Relaxed structures from a DFT study of interstitial La at the Lomer edge dislocation in Si (Fd-3m)

They can include metastable forms and reference structures, such as a clean host or a free molecule. Learned potentials proposed many of the starting structures, and made any amorphous part.

The defect in the dipole's cell (LaSi560, charge -3), relaxed in r2SCAN:
561
Lattice="19.118 -19.3038 -1.9265 19.1181 19.3038 1.9234 0 0 15.3992" pbc="T T T"
Si 19.219 -17.243 -0.003
Si 21.229 -15.86 -0.006
Si 17.41 -15.835 -0.003
Si 15.899 -11.683 -0.001
Si 19.642 -11.735 -0.003
Si 23.484 -11.728 -0.004
Si 12.128 -11.557 0
Si 25.463 -10.363 -0.003
Si 10.194 -10.292 -0.001
Si 14.055 -10.295 -0.001
Si 17.791 -10.32 -0.001
Si 21.566 -10.343 -0.002
Si 8.281 -6.469 -0.003
Si 12.126 -6.468 -0.003
Si 15.837 -6.304 -0.003
Si 19.539 -6.195 -0.002
Si 23.394 -6.171 -0.004
Si 31.328 -6.109 -0.034
Si 27.364 -6.037 0.014
Si 10.203 -5.236 -0.003
Si 6.498 -5.019 -0.003
Si 13.908 -5.016 -0.003
Si 17.59 -4.81 -0.001
Si 21.396 -4.799 0.003
Si 33.37 -4.769 -0.014
Si 25.283 -4.744 0.002
Si 29.406 -4.674 -0.034
Si 9.013 -1.239 -0.005
Si 11.395 -1.236 -0.004
Si 5.42 -0.758 -0.004
Si 14.979 -0.757 -0.004
Si 1.555 -0.706 -0.004
Si 18.821 -0.7 -0.004
Si 22.662 -0.665 -0.005
Si 35.931 -0.676 -0.005
Si 32.011 -0.561 -0.001
Si 26.447 -0.469 -0.017
Si 18.866 -18.583 1.924
Si 17.595 -14.483 1.924
Si 21.41 -14.49 1.921
Si 19.545 -13.101 1.922
Si 23.411 -13.129 1.921
Si 15.832 -13 1.924
Si 10.199 -9.009 1.924
Si 14.058 -9.007 1.923
Si 17.793 -8.981 1.924
Si 21.565 -8.952 1.924
Si 25.457 -8.931 1.924
Si 29.32 -8.934 1.923
Si 8.265 -7.745 1.923
Si 12.133 -7.745 1.923
Si 15.903 -7.618 1.923
Si 19.641 -7.56 1.924
Si 23.482 -7.565 1.925
Si 27.389 -7.49 1.925
Si 10.203 -3.99 1.922
Si 6.598 -3.717 1.922
Si 13.808 -3.713 1.922
Si 17.368 -3.457 1.924
Si 21.123 -3.435 1.926
Si 24.927 -3.382 1.927
Si 29.662 -3.392 1.925
Si 33.668 -3.405 1.926
Si 8.517 -2.473 1.921
Si 11.887 -2.472 1.921
Si 5.005 -2.093 1.922
Si 15.4 -2.088 1.922
Si 19.156 -2.038 1.924
Si 22.934 -2.018 1.926
Si 31.824 -2.018 1.923
Si 35.672 -2.033 1.924
Si 26.587 -1.802 1.93
La 29.118 -0.628 1.928
Si 7.953 1.901 1.921
Si 12.449 1.901 1.921
Si 3.955 2.031 1.921
Si 16.427 2.033 1.92
Si 20.263 2.063 1.923
Si 24.018 2.144 1.924
Si 34.547 2.109 1.922
Si 27.597 2.511 1.926
Si 30.986 2.479 1.926
Si 10.204 3.117 1.92
Si 6.058 3.349 1.921
Si 14.339 3.353 1.919
Si 18.268 3.447 1.92
Si 22.053 3.497 1.921
Si 25.651 3.732 1.924
Si 32.929 3.713 1.924
Si 29.304 4.004 1.924
Si 8.265 7.487 1.922
Si 12.129 7.481 1.921
Si 16.029 7.565 1.92
Si 19.859 7.574 1.92
Si 23.602 7.627 1.922
Si 27.377 7.748 1.923
Si 10.203 8.926 1.922
Si 14.06 8.924 1.919
Si 17.942 8.962 1.921
Si 21.712 8.987 1.921
Si 25.45 9.01 1.922
Si 23.689 12.997 1.92
Si 16.137 13.117 1.916
Si 19.989 13.105 1.92
Si 18.131 14.495 1.921
Si 21.937 14.492 1.922
Si 19.219 -17.243 3.85
Si 21.229 -15.86 3.846
Si 17.406 -15.839 3.848
Si 15.9 -11.683 3.849
Si 19.642 -11.735 3.848
Si 23.485 -11.728 3.847
Si 25.463 -10.363 3.848
Si 10.195 -10.291 3.85
Si 14.057 -10.293 3.849
Si 17.791 -10.319 3.848
Si 21.566 -10.342 3.848
Si 8.281 -6.469 3.848
Si 12.126 -6.468 3.848
Si 15.837 -6.304 3.849
Si 27.363 -6.036 3.837
Si 10.203 -5.236 3.847
Si 6.498 -5.019 3.848
Si 13.908 -5.016 3.847
Si 17.591 -4.81 3.848
Si 21.396 -4.799 3.848
Si 9.013 -1.239 3.846
Si 11.395 -1.236 3.847
Si 5.42 -0.758 3.849
Si 14.98 -0.757 3.848
Si 7.556 0.552 3.847
Si 12.853 0.555 3.846
Si 3.614 0.68 3.847
Si 16.78 0.688 3.845
Si 20.626 0.727 3.848
Si 34.132 0.778 3.846
Si 10.198 4.578 3.846
Si 6.184 4.747 3.847
Si 14.208 4.746 3.845
Si 18.089 4.811 3.846
Si 33.015 5.019 3.849
Si 8.243 6.043 3.847
Si 12.158 6.041 3.847
Si 16.101 6.171 3.846
Si 19.944 6.213 3.847
Si 23.656 6.314 3.848
Si 17.953 10.348 3.848
Si 21.723 10.323 3.847
Si 25.458 10.296 3.847
Si 14.065 10.353 3.849
Si 16.038 11.729 3.849
Si 19.877 11.743 3.848
Si 23.614 11.684 3.846
Si 22.15 15.846 3.847
Si 18.371 15.856 3.849
Si 20.349 17.253 3.846
Si 12.13 -11.554 3.852
Si 19.539 -6.195 3.852
Si 23.394 -6.171 3.855
Si 31.327 -6.108 3.884
Si 33.37 -4.768 3.863
Si 25.283 -4.743 3.851
Si 29.405 -4.673 3.884
Si 1.555 -0.706 3.851
Si 18.821 -0.7 3.852
Si 22.663 -0.664 3.859
Si 35.932 -0.676 3.853
Si 32.009 -0.561 3.851
Si 26.443 -0.469 3.872
Si 24.404 0.858 3.88
Si 28.015 1.312 3.918
Si 30.512 1.27 3.897
Si 21.885 4.838 3.852
Si 25.59 5.03 3.854
Si 29.307 5.245 3.854
Si 27.379 6.473 3.851
Si 31.234 6.472 3.851
Si 12.149 11.797 3.851
Si 29.312 -3.121 5.749
Si 27.02 -1.878 5.74
Si 18.857 -18.588 5.772
Si 17.595 -14.484 5.774
Si 21.41 -14.49 5.772
Si 19.545 -13.101 5.772
Si 23.411 -13.128 5.772
Si 15.834 -12.998 5.774
Si 10.2 -9.008 5.774
Si 14.059 -9.007 5.774
Si 17.793 -8.982 5.774
Si 21.564 -8.954 5.775
Si 25.459 -8.927 5.772
Si 29.317 -8.929 5.774
Si 8.266 -7.745 5.774
Si 12.134 -7.744 5.773
Si 15.904 -7.618 5.774
Si 19.64 -7.562 5.775
Si 23.48 -7.568 5.777
Si 27.387 -7.476 5.769
Si 10.205 -3.987 5.772
Si 6.59 -3.715 5.772
Si 13.821 -3.711 5.772
Si 17.403 -3.454 5.774
Si 21.211 -3.432 5.775
Si 25.141 -3.342 5.771
Si 33.477 -3.349 5.774
Si 8.514 -2.474 5.771
Si 11.894 -2.472 5.771
Si 4.99 -2.093 5.772
Si 15.422 -2.089 5.771
Si 19.209 -2.042 5.771
Si 23.051 -2.016 5.774
Si 35.574 -2.026 5.775
Si 31.57 -1.91 5.773
Si 7.952 1.901 5.772
Si 12.449 1.901 5.771
Si 3.954 2.03 5.772
Si 16.428 2.031 5.771
Si 20.265 2.06 5.777
Si 24.014 2.142 5.813
Si 34.543 2.101 5.779
Si 30.996 2.485 5.826
Si 10.204 3.117 5.771
Si 6.057 3.349 5.771
Si 14.34 3.352 5.77
Si 18.269 3.445 5.77
Si 22.052 3.496 5.786
Si 25.647 3.734 5.785
Si 32.933 3.715 5.774
Si 29.301 3.997 5.78
Si 8.265 7.488 5.773
Si 12.129 7.481 5.773
Si 16.03 7.565 5.772
Si 19.86 7.573 5.774
Si 23.603 7.627 5.774
Si 27.378 7.75 5.776
Si 10.203 8.927 5.776
Si 14.06 8.925 5.776
Si 17.942 8.962 5.774
Si 21.713 8.988 5.772
Si 25.451 9.011 5.773
Si 23.689 12.998 5.772
Si 16.137 13.118 5.783
Si 19.989 13.106 5.776
Si 18.13 14.495 5.776
Si 21.937 14.492 5.772
Si 27.586 2.511 5.854
Si 19.215 -17.245 7.697
Si 21.227 -15.862 7.695
Si 17.402 -15.844 7.696
Si 15.901 -11.683 7.699
Si 19.643 -11.735 7.698
Si 23.486 -11.726 7.696
Si 12.132 -11.554 7.7
Si 25.464 -10.36 7.697
Si 10.197 -10.291 7.699
Si 14.058 -10.292 7.699
Si 17.792 -10.32 7.699
Si 21.566 -10.343 7.699
Si 8.28 -6.467 7.698
Si 12.127 -6.466 7.697
Si 15.841 -6.302 7.698
Si 19.546 -6.193 7.699
Si 23.403 -6.164 7.699
Si 27.35 -6.035 7.696
Si 31.273 -6.045 7.697
Si 10.203 -5.235 7.697
Si 6.494 -5.018 7.697
Si 13.911 -5.015 7.697
Si 17.598 -4.811 7.698
Si 21.409 -4.802 7.698
Si 25.297 -4.738 7.696
Si 33.332 -4.747 7.7
Si 29.313 -4.574 7.693
Si 9.014 -1.239 7.696
Si 11.397 -1.236 7.696
Si 5.416 -0.759 7.698
Si 14.989 -0.759 7.697
Si 1.547 -0.708 7.699
Si 18.841 -0.707 7.698
Si 22.695 -0.677 7.703
Si 35.915 -0.675 7.7
Si 26.624 -0.558 7.694
Si 31.971 -0.558 7.7
Si 7.554 0.55 7.696
Si 12.857 0.553 7.695
Si 3.61 0.678 7.696
Si 16.791 0.682 7.693
Si 20.649 0.716 7.694
Si 24.492 0.77 7.699
Si 34.108 0.761 7.698
Si 28.104 1.214 7.723
Si 30.489 1.213 7.718
Si 10.198 4.578 7.697
Si 6.184 4.747 7.697
Si 14.209 4.745 7.696
Si 18.09 4.809 7.697
Si 21.886 4.837 7.709
Si 25.587 5.034 7.709
Si 33.02 5.019 7.701
Si 29.309 5.244 7.707
Si 8.243 6.044 7.698
Si 12.158 6.041 7.698
Si 16.101 6.17 7.698
Si 19.944 6.213 7.701
Si 23.655 6.316 7.702
Si 27.381 6.473 7.701
Si 31.236 6.471 7.7
Si 14.074 10.34 7.715
Si 17.954 10.348 7.702
Si 21.724 10.324 7.698
Si 25.459 10.298 7.698
Si 16.04 11.725 7.708
Si 19.879 11.741 7.7
Si 23.614 11.685 7.697
Si 12.165 11.778 7.725
Si 22.123 15.849 7.698
Si 18.302 15.869 7.7
Si 20.311 17.253 7.697
Si 18.857 -18.588 9.621
Si 17.595 -14.485 9.619
Si 21.41 -14.49 9.62
Si 19.545 -13.102 9.62
Si 23.411 -13.128 9.62
Si 15.833 -12.999 9.624
Si 10.2 -9.007 9.623
Si 14.06 -9.005 9.623
Si 17.795 -8.981 9.624
Si 21.568 -8.95 9.623
Si 25.459 -8.926 9.623
Si 29.311 -8.924 9.624
Si 8.265 -7.744 9.623
Si 12.134 -7.743 9.623
Si 15.905 -7.617 9.623
Si 19.643 -7.56 9.624
Si 23.485 -7.561 9.624
Si 27.385 -7.474 9.624
Si 10.205 -3.987 9.621
Si 6.589 -3.715 9.622
Si 13.822 -3.711 9.622
Si 17.407 -3.455 9.624
Si 21.218 -3.437 9.625
Si 25.155 -3.351 9.627
Si 33.463 -3.348 9.625
Si 29.303 -3.117 9.626
Si 8.514 -2.474 9.62
Si 11.895 -2.472 9.621
Si 4.988 -2.094 9.622
Si 15.425 -2.09 9.621
Si 19.215 -2.046 9.622
Si 23.061 -2.024 9.625
Si 35.565 -2.027 9.623
Si 27.047 -1.902 9.625
Si 31.562 -1.908 9.625
Si 7.952 1.9 9.62
Si 12.451 1.899 9.62
Si 3.952 2.029 9.621
Si 16.436 2.027 9.619
Si 20.281 2.051 9.62
Si 24.065 2.099 9.623
Si 34.536 2.098 9.622
Si 27.605 2.475 9.625
Si 30.997 2.471 9.625
Si 10.205 3.115 9.62
Si 6.056 3.348 9.62
Si 14.344 3.349 9.619
Si 18.28 3.438 9.618
Si 22.084 3.466 9.62
Si 25.674 3.713 9.623
Si 32.926 3.709 9.623
Si 29.303 3.982 9.624
Si 8.264 7.489 9.624
Si 12.127 7.483 9.624
Si 16.031 7.561 9.627
Si 19.857 7.578 9.622
Si 23.602 7.633 9.623
Si 27.379 7.752 9.624
Si 10.2 8.93 9.625
Si 14.063 8.918 9.634
Si 17.939 8.963 9.625
Si 21.711 8.99 9.623
Si 25.452 9.013 9.623
Si 23.683 13 9.621
Si 16.108 13.135 9.625
Si 19.975 13.111 9.623
Si 18.11 14.499 9.624
Si 21.927 14.492 9.622
Si 19.219 -17.244 11.544
Si 21.229 -15.861 11.544
Si 17.407 -15.839 11.543
Si 15.9 -11.684 11.548
Si 19.642 -11.736 11.545
Si 23.486 -11.727 11.545
Si 12.13 -11.555 11.546
Si 25.464 -10.361 11.546
Si 10.195 -10.292 11.547
Si 14.057 -10.294 11.547
Si 17.791 -10.32 11.548
Si 21.566 -10.343 11.545
Si 8.28 -6.467 11.548
Si 12.127 -6.466 11.547
Si 15.84 -6.303 11.548
Si 19.545 -6.193 11.55
Si 10.203 -5.235 11.547
Si 6.494 -5.018 11.546
Si 13.911 -5.015 11.547
Si 17.597 -4.811 11.549
Si 33.332 -4.747 11.55
Si 9.014 -1.239 11.545
Si 11.397 -1.236 11.545
Si 5.416 -0.759 11.547
Si 14.988 -0.759 11.546
Si 1.547 -0.708 11.547
Si 18.84 -0.707 11.547
Si 22.695 -0.676 11.548
Si 35.915 -0.676 11.546
Si 31.971 -0.559 11.55
Si 7.554 0.55 11.545
Si 12.856 0.553 11.544
Si 3.61 0.678 11.545
Si 16.791 0.681 11.544
Si 20.648 0.716 11.546
Si 24.492 0.77 11.547
Si 34.108 0.762 11.545
Si 28.104 1.215 11.526
Si 30.489 1.214 11.533
Si 10.197 4.577 11.545
Si 6.183 4.747 11.546
Si 14.209 4.744 11.544
Si 18.094 4.804 11.543
Si 21.889 4.835 11.533
Si 25.589 5.032 11.538
Si 33.02 5.018 11.546
Si 29.31 5.244 11.541
Si 8.243 6.043 11.546
Si 12.156 6.039 11.546
Si 16.107 6.161 11.544
Si 19.947 6.21 11.54
Si 23.657 6.314 11.543
Si 27.382 6.472 11.546
Si 31.237 6.47 11.546
Si 21.718 10.327 11.547
Si 25.457 10.299 11.547
Si 14.051 10.366 11.549
Si 17.944 10.355 11.548
Si 16.027 11.736 11.549
Si 19.871 11.745 11.548
Si 23.611 11.686 11.546
Si 22.12 15.849 11.547
Si 18.294 15.869 11.549
Si 20.306 17.252 11.546
Si 23.403 -6.164 11.552
Si 27.35 -6.035 11.555
Si 31.273 -6.046 11.553
Si 21.408 -4.802 11.551
Si 25.296 -4.739 11.556
Si 29.313 -4.575 11.557
Si 26.625 -0.557 11.557
Si 12.13 11.821 11.551
Si 24.018 2.139 13.437
Si 27.588 2.512 13.396
Si 30.996 2.484 13.426
Si 18.865 -18.584 13.469
Si 17.595 -14.483 13.47
Si 21.41 -14.49 13.469
Si 19.545 -13.101 13.47
Si 23.411 -13.128 13.469
Si 15.832 -13 13.474
Si 10.199 -9.01 13.472
Si 14.058 -9.008 13.472
Si 17.792 -8.983 13.472
Si 21.563 -8.955 13.471
Si 25.459 -8.928 13.474
Si 29.318 -8.93 13.472
Si 8.266 -7.746 13.472
Si 12.133 -7.745 13.472
Si 15.903 -7.62 13.472
Si 19.64 -7.562 13.473
Si 23.479 -7.569 13.472
Si 27.387 -7.476 13.481
Si 10.205 -3.987 13.471
Si 6.59 -3.715 13.471
Si 13.82 -3.711 13.471
Si 17.402 -3.454 13.474
Si 21.21 -3.433 13.476
Si 25.14 -3.343 13.483
Si 33.477 -3.349 13.476
Si 29.313 -3.122 13.503
Si 8.514 -2.474 13.47
Si 11.893 -2.472 13.471
Si 4.99 -2.094 13.472
Si 15.421 -2.089 13.472
Si 19.207 -2.042 13.473
Si 23.049 -2.016 13.477
Si 35.574 -2.026 13.47
Si 27.019 -1.878 13.51
Si 31.57 -1.91 13.477
Si 7.952 1.901 13.47
Si 12.448 1.9 13.469
Si 3.954 2.03 13.47
Si 16.428 2.03 13.468
Si 20.267 2.058 13.467
Si 34.544 2.101 13.464
Si 10.204 3.116 13.469
Si 6.057 3.348 13.469
Si 14.34 3.351 13.468
Si 18.27 3.442 13.469
Si 22.054 3.494 13.457
Si 25.648 3.733 13.463
Si 32.934 3.714 13.474
Si 29.302 3.998 13.469
Si 8.265 7.488 13.471
Si 12.127 7.483 13.47
Si 16.032 7.56 13.464
Si 19.861 7.572 13.466
Si 23.604 7.627 13.469
Si 27.378 7.75 13.47
Si 10.2 8.93 13.471
Si 14.064 8.917 13.461
Si 17.942 8.96 13.466
Si 21.713 8.987 13.469
Si 25.451 9.011 13.47
Si 23.683 13 13.471
Si 16.108 13.134 13.474
Si 19.975 13.111 13.473
Si 18.109 14.499 13.474
Si 21.927 14.492 13.472
Si 28.017 1.312 15.333
Si 7.556 0.551 15.395
Si 12.852 0.555 15.394
Si 3.614 0.68 15.394
Si 16.779 0.687 15.394
Si 20.626 0.727 15.395
Si 34.133 0.78 15.396
Si 24.405 0.854 15.369
Si 30.513 1.269 15.355
Si 10.198 4.578 15.395
Si 6.183 4.747 15.395
Si 14.207 4.746 15.393
Si 18.088 4.811 15.393
Si 21.885 4.838 15.39
Si 25.589 5.03 15.393
Si 33.015 5.018 15.398
Si 29.307 5.245 15.394
Si 8.243 6.043 15.395
Si 12.157 6.041 15.394
Si 16.1 6.17 15.393
Si 19.943 6.213 15.392
Si 23.656 6.314 15.395
Si 27.379 6.473 15.396
Si 31.234 6.473 15.395
Si 14.074 10.339 15.382
Si 17.956 10.345 15.392
Si 21.724 10.321 15.394
Si 25.459 10.296 15.396
Si 16.041 11.723 15.39
Si 19.879 11.74 15.394
Si 23.614 11.683 15.395
Si 12.165 11.776 15.376
Si 22.123 15.849 15.397
Si 18.302 15.869 15.398
Si 20.311 17.253 15.395
